Relaxed crystal structures

YBiTe4 (P4/nmm), relaxed in r2SCAN+rVV10:
{"group": "P4/nmm", "origin": 2, "cell": {"a": 4.445, "c": 18.403}, "sites": [["Y", "2c", 0.25, 0.25, 0.1094], ["Te", "2c", 0.25, 0.25, 0.9382], ["Te", "4f", 0.75, 0.25, 0.2422], ["Bi", "2c", 0.25, 0.25, 0.5909], ["Te", "2c", 0.25, 0.25, 0.4301]]}

AcBiTe4 (P4/nmm), relaxed in r2SCAN+rVV10:
{"group": "P4/nmm", "origin": 2, "cell": {"a": 4.554, "c": 19.163}, "sites": [["Ac", "2c", 0.25, 0.25, 0.1144], ["Te", "2c", 0.25, 0.25, 0.9345], ["Te", "4f", 0.75, 0.25, 0.2535], ["Bi", "2c", 0.25, 0.25, 0.5847], ["Te", "2c", 0.25, 0.25, 0.4312]]}

YSbTe4 (P4/nmm), relaxed in LDA:
{"group": "P4/nmm", "origin": 2, "cell": {"a": 4.34, "c": 17.881}, "sites": [["Y", "2c", 0.25, 0.25, 0.1115], ["Te", "2c", 0.25, 0.25, 0.9375], ["Te", "4f", 0.75, 0.25, 0.2453], ["Sb", "2c", 0.25, 0.25, 0.5845], ["Te", "2c", 0.25, 0.25, 0.4261]]}

AcSbTe3S (P4/nmm), relaxed in r2SCAN+rVV10:
{"group": "P4/nmm", "origin": 2, "cell": {"a": 4.412, "c": 18.489}, "sites": [["Ac", "2c", 0.25, 0.25, 0.097], ["S", "2c", 0.25, 0.25, 0.9358], ["Te", "4f", 0.75, 0.25, 0.2452], ["Sb", "2c", 0.25, 0.25, 0.5797], ["Te", "2c", 0.25, 0.25, 0.4274]]}

AcSbTe3Se (P4/nmm), relaxed in r2SCAN+rVV10:
{"group": "P4/nmm", "origin": 2, "cell": {"a": 4.449, "c": 18.73}, "sites": [["Ac", "2c", 0.25, 0.25, 0.1025], ["Se", "2c", 0.25, 0.25, 0.9346], ["Te", "4f", 0.75, 0.25, 0.2481], ["Sb", "2c", 0.25, 0.25, 0.5785], ["Te", "2c", 0.25, 0.25, 0.4281]]}

BaSbTe3F (P4/nmm), relaxed in r2SCAN+rVV10:
{"group": "P4/nmm", "origin": 2, "cell": {"a": 4.513, "c": 17.698}, "sites": [["Ba", "2c", 0.25, 0.25, 0.0814], ["F", "2a", 0.75, 0.25, 0], ["Te", "4f", 0.75, 0.25, 0.2343], ["Sb", "2c", 0.25, 0.25, 0.5826], ["Te", "2c", 0.25, 0.25, 0.4239]]}

AcAsTe3S (P4/nmm), relaxed in r2SCAN+rVV10:
{"group": "P4/nmm", "origin": 2, "cell": {"a": 4.325, "c": 18.543}, "sites": [["Ac", "2c", 0.25, 0.25, 0.0979], ["S", "2c", 0.25, 0.25, 0.9359], ["Te", "4f", 0.75, 0.25, 0.2474], ["As", "2c", 0.25, 0.25, 0.5689], ["Te", "2c", 0.25, 0.25, 0.4304]]}

AcSbTe3Se (P4mm), relaxed in r2SCAN+rVV10:
{"group": "P4mm", "cell": {"a": 4.442, "c": 18.863}, "sites": [["Ac", "1a", 0, 0, 0.1025], ["Ac", "1b", 0.5, 0.5, 0.8989], ["Se", "1a", 0, 0, 0.9352], ["Se", "1b", 0.5, 0.5, 0.0653], ["Te", "2c", 0.5, 0, 0.2475], ["Te", "2c", 0.5, 0, 0.7536], ["Sb", "1a", 0, 0, 0.5786], ["Te", "1a", 0, 0, 0.4292], ["Te", "1b", 0.5, 0.5, 0.4294], ["Sb", "1b", 0.5, 0.5, 0.5787]]}
